Relaxed structures: I-42d SiO2(001) on I-42d ZnGeAs2(100)

5 cells of SiO2(001) on 2 of ZnGeAs2(100), with [120] along [001]; the film is strained by +3.5% and +2.2% in the plane and −1.9% along its normal. The learned potential PET-MAD placed the film on the substrate, for up to three pairs of terminations. DFT then relaxed up to 6 Å on each side of the interface, with the rest of the substrate held and the rest of the film rigid, and the same atoms of each slab alone.

The strained slab of I-42d SiO2(001) alone (100 O and 50 Si atoms), relaxed in r2SCAN+rVV10:
150
Lattice="0 11.166 0 -11.3101 0 0 0 0 32" pbc="T T F"
O -5.703 2.986 7.184
O -7.824 9.506 7.378
O -9.361 0.252 8.604
Si -5.74 3.616 8.561
Si -7.932 10.387 8.609
O -7.049 4.767 8.746
Si -10.719 0.864 8.947
O -0.769 6.309 8.88
O -6.719 0.216 9.092
O -10.815 2.429 9.059
O -4.419 4.484 9.094
Si -8.355 5.483 9.092
Si -1.905 7.288 9.09
O -0.79 0.155 9.236
O -1.71 8.877 9.176
O -8.36 7.03 9.287
O -9.745 4.791 9.379
O -3.44 6.951 9.399
O -6.112 2.713 9.901
O -8.357 9.625 10.04
Si -3.949 5.568 10.145
Si -10.409 3.542 10.187
Si -1.366 10.084 10.178
Si -6.224 1.163 10.28
Si -8.309 8.122 10.508
O -4.796 0.73 10.938
O -0.432 3.772 11.034
O -2.66 10.433 11.042
O -9.196 2.993 11.079
O -2.655 5.204 11.061
O -5.195 5.896 11.114
O -0.098 9.777 11.112
O -9.623 7.799 11.415
O -6.974 7.83 11.357
O -7.359 1.064 11.463
Si -3.8 0.002 11.952
Si -1.547 4.497 11.973
Si -8.303 2.155 12.142
Si -6.07 6.756 12.137
Si -10.561 8.881 12.154
O -2.954 0.967 12.943
O -2.386 3.509 12.932
O -0.65 5.492 12.88
O -4.692 10.152 12.851
O -9.394 1.378 13.044
O -7.392 3.157 13.007
O -7.074 5.781 12.95
O -9.607 9.86 12.998
O -5.075 7.539 13.121
O -0.313 8.103 13.072
Si -9.477 0.018 13.894
Si -2.691 2.251 13.894
Si -7.215 4.484 13.894
Si -0.429 6.717 13.894
Si -4.953 8.95 13.894
O -10.822 0.149 14.782
O -1.349 2.117 14.784
O -4.036 2.383 14.782
O -5.873 4.351 14.784
O -8.56 4.616 14.782
O -10.397 6.584 14.784
O -1.774 6.849 14.782
O -3.611 8.817 14.784
O -6.298 9.082 14.782
O -8.135 11.05 14.784
Si -0.429 1.134 15.677
Si -4.953 3.367 15.677
Si -9.477 5.6 15.677
Si -2.691 7.833 15.677
Si -7.215 10.067 15.677
O -1.424 0.233 16.574
O -10.745 2.035 16.573
O -5.947 2.466 16.574
O -3.959 4.269 16.573
O -10.472 4.699 16.574
O -8.483 6.502 16.573
O -3.686 6.932 16.574
O -1.697 8.735 16.573
O -8.21 9.166 16.574
O -6.221 10.968 16.573
Si -6.084 1.134 17.475
Si -10.608 3.367 17.475
Si -3.822 5.6 17.475
Si -8.346 7.834 17.475
Si -1.56 10.067 17.475
O -4.742 1.001 18.364
O -7.429 1.266 18.363
O -9.266 3.234 18.364
O -0.642 3.499 18.363
O -2.48 5.467 18.364
O -5.167 5.732 18.363
O -7.004 7.7 18.364
O -9.691 7.966 18.363
O -0.218 9.934 18.364
O -2.904 10.199 18.363
Si -3.822 0.017 19.258
Si -8.346 2.251 19.258
Si -1.56 4.484 19.258
Si -6.084 6.717 19.258
Si -10.608 8.95 19.258
O -2.865 0.966 20.143
O -7.389 3.199 20.143
O -0.603 5.432 20.143
O -5.127 7.665 20.143
O -9.651 9.899 20.143
O -9.26 1.354 20.225
O -2.474 3.587 20.225
O -6.998 5.821 20.225
O -0.212 8.054 20.225
O -4.736 10.287 20.225
Si -9.66 0.048 21.074
Si -2.874 2.281 21.074
Si -7.398 4.514 21.074
Si -0.612 6.748 21.074
Si -5.136 8.981 21.074
O -11.131 0.342 21.664
O -4.345 2.575 21.664
O -8.869 4.809 21.664
O -2.083 7.042 21.664
O -6.607 9.275 21.664
O -1.812 2.012 22.261
O -6.336 4.245 22.261
O -10.86 6.478 22.261
O -4.074 8.712 22.261
O -8.598 10.945 22.261
Si -0.764 0.934 22.837
Si -5.288 3.168 22.837
Si -9.812 5.401 22.837
Si -3.026 7.634 22.837
Si -7.551 9.867 22.837
O -6.069 1.899 23.475
O -10.593 4.132 23.475
O -3.807 6.365 23.475
O -8.331 8.598 23.475
O -1.545 10.832 23.475
O -11.166 1.655 23.961
O -4.38 3.888 23.961
O -8.904 6.121 23.961
O -2.118 8.354 23.961
O -6.642 10.588 23.961
Si -5.58 0.577 24.254
Si -10.104 2.81 24.254
Si -3.318 5.043 24.254
Si -7.842 7.277 24.254
Si -1.056 9.51 24.254
O -4.274 0.415 24.999
O -8.798 2.648 24.999
O -2.012 4.881 24.999
O -6.536 7.115 24.999
O -11.06 9.348 24.999

The interface (64 As, 32 Ge, 100 O, 50 Si and 32 Zn atoms), relaxed in r2SCAN+rVV10:
278
Lattice="0 11.166 0 -11.3101 0 0 0 0 53.76" pbc="T T F"
Ge -6.095 6.124 6.539
Ge -0.44 6.124 6.539
Zn -11.301 0.007 8.044
Zn -5.646 0.007 8.044
As -9.602 1.556 8.184
As -3.947 1.556 8.184
As -7.303 9.549 8.342
As -1.648 9.549 8.342
As -6.467 4.76 8.455
As -0.812 4.76 8.455
As -10.331 6.553 8.502
As -4.676 6.553 8.502
Zn -11.151 2.689 9.721
Zn -5.496 2.689 9.721
Ge -8.551 0.016 9.762
Ge -2.896 0.016 9.762
Zn -8.397 5.554 9.807
Zn -2.742 5.554 9.807
Ge -5.734 8.371 9.842
Ge -0.079 8.371 9.842
As -7.066 1.413 11.174
As -1.411 1.413 11.174
As -9.867 4.167 11.215
As -4.212 4.167 11.215
As -9.908 9.747 11.225
As -4.253 9.747 11.225
As -7.107 6.988 11.285
As -1.452 6.988 11.285
Zn -5.655 0 12.632
Zn 0 0 12.632
Ge -8.483 2.792 12.632
Ge -2.828 2.792 12.632
Ge -5.655 5.583 12.632
Ge 0 5.583 12.632
Zn -8.483 8.374 12.632
Zn -2.828 8.374 12.632
As -9.893 1.396 14.046
As -4.238 1.396 14.046
As -7.069 4.187 14.042
As -1.414 4.187 14.042
As -9.9 6.979 14.046
As -4.245 6.979 14.046
As -7.069 9.77 14.049
As -1.414 9.77 14.049
Ge -8.483 0 15.459
Ge -2.828 0 15.459
Zn -5.655 2.792 15.459
Zn 0 2.792 15.459
Zn -8.483 5.583 15.459
Zn -2.828 5.583 15.459
Ge -5.655 8.374 15.459
Ge 0 8.374 15.459
As -7.072 1.396 16.873
As -1.417 1.396 16.873
As -9.896 4.187 16.877
As -4.241 4.187 16.877
As -7.065 6.979 16.873
As -1.41 6.979 16.873
As -9.896 9.77 16.869
As -4.241 9.77 16.869
Zn -5.655 0 18.287
Zn 0 0 18.287
Ge -8.483 2.792 18.287
Ge -2.828 2.792 18.287
Ge -5.655 5.583 18.287
Ge 0 5.583 18.287
Zn -8.483 8.374 18.287
Zn -2.828 8.374 18.287
As -9.893 1.396 19.701
As -4.238 1.396 19.701
As -7.069 4.187 19.697
As -1.414 4.187 19.697
As -9.9 6.979 19.701
As -4.245 6.979 19.701
As -7.069 9.77 19.704
As -1.414 9.77 19.704
Ge -8.483 0 21.114
Ge -2.828 0 21.114
Zn -5.655 2.792 21.114
Zn 0 2.792 21.114
Zn -8.483 5.583 21.114
Zn -2.828 5.583 21.114
Ge -5.655 8.374 21.114
Ge 0 8.374 21.114
As -7.072 1.396 22.528
As -1.417 1.396 22.528
As -9.896 4.187 22.532
As -4.241 4.187 22.532
As -7.065 6.979 22.528
As -1.41 6.979 22.528
As -9.896 9.77 22.524
As -4.241 9.77 22.524
Zn -5.853 10.964 23.849
Ge -2.794 2.833 23.924
Ge -11.279 5.602 23.948
Zn -8.646 8.21 23.933
Zn -2.827 8.382 23.936
Zn -11.27 0.051 23.97
Ge -8.494 2.813 24.013
Ge -5.665 5.574 23.965
As -4.318 1.287 24.958
As -7.217 9.554 25.308
As -1.421 9.829 25.296
As -1.371 4.296 25.381
As -4.208 6.952 25.355
As -7.081 4.205 25.477
As -9.842 1.387 25.557
As -9.979 6.949 25.554
Ge -2.965 0.097 26.507
Zn -5.753 2.376 26.561
Ge -5.672 8.331 26.704
Zn -2.739 5.812 26.946
Ge -0.235 8.398 26.859
Ge -8.291 11.024 26.902
Zn -11.253 3.015 26.955
Zn -8.569 5.578 27.147
As -3.887 3.666 27.447
As -2.02 1.959 27.815
Ge -8.535 2.826 27.856
As -4.593 10.11 27.943
As -6.378 0.639 28.285
As -10.12 9.816 28.255
As -6.635 6.93 28.48
As -1.561 7.292 28.495
As -10.261 4.52 28.77
Zn -8.439 8.275 29.183
Zn -2.618 9.308 29.334
O -8.442 2.092 29.555
Ge -3.545 2.737 29.572
O -2.549 4.166 30.154
Si -9.163 3.205 30.491
O -2.585 10.796 30.494
Si -5.637 7.126 30.681
O -4.205 6.338 30.761
Si -10.407 9.429 30.771
Si -3.579 0.737 31.031
O -9.12 8.524 30.951
O -8.062 4.157 31.211
Si -2.944 5.35 31.171
O -5.438 8.649 31.236
O -0.481 8.696 31.265
O -10.342 10.926 31.358
O -5.01 0.105 31.506
O -1.598 6.217 31.462
O -6.846 6.474 31.537
O -9.994 2.404 31.638
O -2.977 1.712 32.182
Si -7.54 5.224 32.305
Si -0.971 7.486 32.262
Si -5.393 9.895 32.299
Si -10.089 0.968 32.398
O -3.466 4.516 32.463
Si -3.16 3.049 33.081
O -6.795 10.08 33.086
O -6.317 4.612 33.152
O -8.804 5.622 33.228
O -10.988 7.121 33.156
O -2.22 7.945 33.174
O -8.755 0.679 33.272
O -0.074 1.043 33.356
O -4.218 9.634 33.379
O -1.732 3.19 33.804
O -4.477 2.804 33.981
Si -9.931 6.368 34.121
Si -7.73 10.918 34.125
Si -3.198 8.696 34.202
Si -0.858 1.968 34.408
Si -5.467 4.03 34.38
O -6.76 0.697 35.027
O -10.855 5.361 35.001
O -4.54 5.12 35.117
O -9.105 7.352 35.104
O -4.093 7.689 35.096
O -2.219 9.562 35.141
O -8.588 9.927 35.087
O -1.917 1.042 35.186
O -11.114 2.705 35.358
O -6.548 3.388 35.365
Si -6.575 1.935 36.054
Si -11.099 4.168 36.054
Si -4.313 6.402 36.054
Si -8.837 8.635 36.054
Si -2.051 10.868 36.054
O -5.232 1.802 36.943
O -7.919 2.067 36.941
O -9.756 4.035 36.943
O -1.133 4.301 36.941
O -2.97 6.268 36.943
O -5.657 6.534 36.941
O -7.494 8.502 36.943
O -10.181 8.767 36.941
O -0.708 10.735 36.943
O -3.395 11 36.941
Si -4.313 0.818 37.837
Si -8.837 3.052 37.837
Si -2.051 5.285 37.837
Si -6.575 7.518 37.837
Si -11.099 9.751 37.837
O -3.318 1.72 38.733
O -9.831 2.151 38.734
O -7.843 3.953 38.733
O -3.045 4.384 38.734
O -1.056 6.186 38.733
O -7.569 6.617 38.734
O -5.58 8.419 38.733
O -0.783 8.85 38.734
O -10.104 10.653 38.733
O -5.307 11.084 38.734
Si -9.968 0.819 39.635
Si -3.182 3.052 39.635
Si -7.706 5.285 39.635
Si -0.92 7.518 39.635
Si -5.444 9.752 39.635
O -8.625 0.685 40.524
O -0.002 0.951 40.522
O -1.839 2.918 40.524
O -4.526 3.184 40.522
O -6.363 5.152 40.524
O -9.05 5.417 40.522
O -10.887 7.385 40.524
O -2.264 7.65 40.522
O -4.101 9.618 40.524
O -6.788 9.883 40.522
Si -0.92 1.935 41.417
Si -5.444 4.168 41.417
Si -9.968 6.401 41.417
Si -3.182 8.635 41.417
Si -7.706 10.868 41.417
O -6.748 0.65 42.303
O -11.272 2.884 42.303
O -4.486 5.117 42.303
O -9.01 7.35 42.303
O -2.224 9.583 42.303
O -1.834 1.039 42.385
O -6.358 3.272 42.385
O -10.882 5.505 42.385
O -4.096 7.738 42.385
O -8.62 9.972 42.385
Si -6.757 1.966 43.234
Si -11.281 4.199 43.234
Si -4.495 6.432 43.234
Si -9.019 8.665 43.234
Si -2.233 10.899 43.234
O -3.705 0.027 43.823
O -8.229 2.26 43.823
O -1.443 4.493 43.823
O -5.967 6.726 43.823
O -10.491 8.96 43.823
O -5.696 1.697 44.42
O -10.22 3.93 44.42
O -3.434 6.163 44.42
O -7.958 8.396 44.42
O -1.172 10.629 44.42
Si -4.648 0.619 44.996
Si -9.172 2.852 44.996
Si -2.386 5.085 44.996
Si -6.91 7.319 44.996
Si -0.124 9.552 44.996
O -9.953 1.583 45.635
O -3.166 3.817 45.635
O -7.69 6.05 45.635
O -0.904 8.283 45.635
O -5.428 10.516 45.635
O -3.739 1.339 46.12
O -8.263 3.573 46.12
O -1.477 5.806 46.12
O -6.001 8.039 46.12
O -10.525 10.272 46.12
Si -9.464 0.262 46.414
Si -2.678 2.495 46.414
Si -7.202 4.728 46.414
Si -0.416 6.961 46.414
Si -4.94 9.194 46.414
O -8.158 0.1 47.159
O -1.372 2.333 47.159
O -5.896 4.566 47.159
O -10.42 6.799 47.159
O -3.634 9.033 47.159
